Relaxed crystal structures

Cs2AgHgBr6 (I4/mmm), relaxed in r2SCAN+rVV10:
{"group": "I4/mmm", "cell": {"a": 7.746, "c": 10.982}, "sites": [["Cs", "4d", 0, 0.5, 0.25], ["Ag", "2a", 0, 0, 0], ["Hg", "2b", 0, 0, 0.5], ["Br", "4e", 0, 0, 0.2628], ["Br", "8h", 0.2396, 0.2396, 0]]}

Cs2TlHgBr2Cl4 (I4/mmm), relaxed in r2SCAN+rVV10:
{"group": "I4/mmm", "cell": {"a": 7.622, "c": 11.178}, "sites": [["Cs", "4d", 0, 0.5, 0.25], ["Tl", "2a", 0, 0, 0], ["Hg", "2b", 0, 0, 0.5], ["Br", "4e", 0, 0, 0.2538], ["Cl", "8h", 0.2542, 0.2542, 0]]}

Cs2TlCdBr2Cl4 (P4/mmm), no spin, relaxed in r2SCAN+rVV10:
{"group": "P4/mmm", "cell": {"a": 7.666, "c": 11.188}, "sites": [["Cs", "4i", 0, 0.5, 0.2619], ["Tl", "1a", 0, 0, 0], ["Tl", "1d", 0.5, 0.5, 0.5], ["Cd", "1b", 0, 0, 0.5], ["Cd", "1c", 0.5, 0.5, 0], ["Br", "2g", 0, 0, 0.2415], ["Br", "2h", 0.5, 0.5, 0.2297], ["Cl", "4j", 0.2457, 0.2457, 0], ["Cl", "4k", 0.2326, 0.2326, 0.5]]}

Cs2TlHgBr4Cl2 (I4/mmm), relaxed in r2SCAN+rVV10:
{"group": "I4/mmm", "cell": {"a": 7.945, "c": 10.79}, "sites": [["Cs", "4d", 0, 0.5, 0.25], ["Tl", "2a", 0, 0, 0], ["Hg", "2b", 0, 0, 0.5], ["Cl", "4e", 0, 0, 0.2542], ["Br", "8h", 0.2539, 0.2539, 0]]}

CsHgBrCl2 (P4/mbm), no spin, relaxed in r2SCAN+rVV10:
{"group": "P4/mbm", "cell": {"a": 7.535, "c": 5.605}, "sites": [["Cs", "2b", 0, 0, 0.5], ["Hg", "2d", 0, 0.5, 0], ["Br", "2c", 0, 0.5, 0.5], ["Cl", "4g", 0.2325, 0.7325, 0]]}

Cs2AgPbBr2Cl4 (I4/mmm), relaxed in r2SCAN+rVV10:
{"group": "I4/mmm", "cell": {"a": 7.553, "c": 11.096}, "sites": [["Cs", "4d", 0, 0.5, 0.25], ["Pb", "2a", 0, 0, 0], ["Ag", "2b", 0, 0, 0.5], ["Br", "4e", 0, 0, 0.2561], ["Cl", "8h", 0.2553, 0.2553, 0]]}

Cs2AgSnBr4Cl2 (I4/mmm), relaxed in r2SCAN:
{"group": "I4/mmm", "cell": {"a": 7.867, "c": 10.655}, "sites": [["Cs", "4d", 0, 0.5, 0.25], ["Sn", "2a", 0, 0, 0], ["Ag", "2b", 0, 0, 0.5], ["Cl", "4e", 0, 0, 0.2471], ["Br", "8h", 0.2497, 0.2497, 0]]}

Cs2AgGeBr4Cl2 (I4/mmm), relaxed in r2SCAN+rVV10:
{"group": "I4/mmm", "cell": {"a": 7.609, "c": 10.351}, "sites": [["Cs", "4d", 0, 0.5, 0.25], ["Ge", "2a", 0, 0, 0], ["Ag", "2b", 0, 0, 0.5], ["Cl", "4e", 0, 0, 0.241], ["Br", "8h", 0.2449, 0.2449, 0]]}

Cs2AgGeBr2Cl4 (I4/mmm), relaxed in r2SCAN+rVV10:
{"group": "I4/mmm", "cell": {"a": 7.307, "c": 10.677}, "sites": [["Cs", "4d", 0, 0.5, 0.25], ["Ge", "2a", 0, 0, 0], ["Ag", "2b", 0, 0, 0.5], ["Br", "4e", 0, 0, 0.2454], ["Cl", "8h", 0.2412, 0.2412, 0]]}

Cs2CuGeBr2Cl4 (I4/mmm), relaxed in r2SCAN+rVV10:
{"group": "I4/mmm", "cell": {"a": 7.148, "c": 10.449}, "sites": [["Cs", "4d", 0, 0.5, 0.25], ["Ge", "2a", 0, 0, 0], ["Cu", "2b", 0, 0, 0.5], ["Br", "4e", 0, 0, 0.2544], ["Cl", "8h", 0.2527, 0.2527, 0]]}

Cs2CuGeBr2Cl4 (I4/mmm), no spin, relaxed in r2SCAN+rVV10:
{"group": "I4/mmm", "cell": {"a": 7.141, "c": 10.457}, "sites": [["Cs", "4d", 0, 0.5, 0.25], ["Cu", "2a", 0, 0, 0], ["Ge", "2b", 0, 0, 0.5], ["Br", "4e", 0, 0, 0.2457], ["Cl", "8h", 0.2469, 0.2469, 0]]}

Cs2NaPbBr2Cl4 (I4/mmm), relaxed in r2SCAN:
{"group": "I4/mmm", "cell": {"a": 7.69, "c": 11.366}, "sites": [["Cs", "4d", 0, 0.5, 0.25], ["Pb", "2a", 0, 0, 0], ["Na", "2b", 0, 0, 0.5], ["Br", "4e", 0, 0, 0.2485], ["Cl", "8h", 0.2485, 0.2485, 0]]}

Cs2AgGeBr4Cl2 (I4/mmm), relaxed in r2SCAN:
{"group": "I4/mmm", "cell": {"a": 7.679, "c": 10.454}, "sites": [["Cs", "4d", 0, 0.5, 0.25], ["Ge", "2a", 0, 0, 0], ["Ag", "2b", 0, 0, 0.5], ["Cl", "4e", 0, 0, 0.2397], ["Br", "8h", 0.2443, 0.2443, 0]]}

Cs2AgGeBr4Cl2 (I4/mmm), no spin, relaxed in r2SCAN+rVV10:
{"group": "I4/mmm", "cell": {"a": 7.612, "c": 10.343}, "sites": [["Cs", "4d", 0, 0.5, 0.25], ["Ag", "2a", 0, 0, 0], ["Ge", "2b", 0, 0, 0.5], ["Br", "8h", 0.2551, 0.2551, 0], ["Cl", "4e", 0, 0, 0.2587]]}

Cs2AgGeBr4Cl2 (P4/mmm), relaxed in r2SCAN+rVV10:
{"group": "P4/mmm", "cell": {"a": 7.49, "c": 10.714}, "sites": [["Cs", "4i", 0, 0.5, 0.2632], ["Ag", "1a", 0, 0, 0], ["Ag", "1d", 0.5, 0.5, 0.5], ["Ge", "1b", 0, 0, 0.5], ["Ge", "1c", 0.5, 0.5, 0], ["Br", "2g", 0, 0, 0.2572], ["Br", "2h", 0.5, 0.5, 0.2487], ["Br", "4j", 0.2547, 0.2547, 0], ["Cl", "4k", 0.2393, 0.2393, 0.5]]}

Cs2AgGeBr4Cl2 (P-3m1), relaxed in r2SCAN+rVV10:
{"group": "P-3m1", "cell": {"a": 7.554, "c": 18.805}, "sites": [["Cs", "2c", 0, 0, 0.2514], ["Cs", "2d", "1/3", "2/3", 0.0937], ["Cs", "2d", "1/3", "2/3", 0.4126], ["Ge", "1a", 0, 0, 0], ["Ag", "1b", 0, 0, 0.5], ["Ag", "2d", "1/3", "2/3", 0.8375], ["Ge", "2d", "1/3", "2/3", 0.6651], ["Cl", "6i", 0.5096, 0.4904, 0.2569], ["Br", "6i", 0.8365, 0.1635, 0.0795], ["Br", "6i", 0.8319, 0.1681, 0.4155]]}
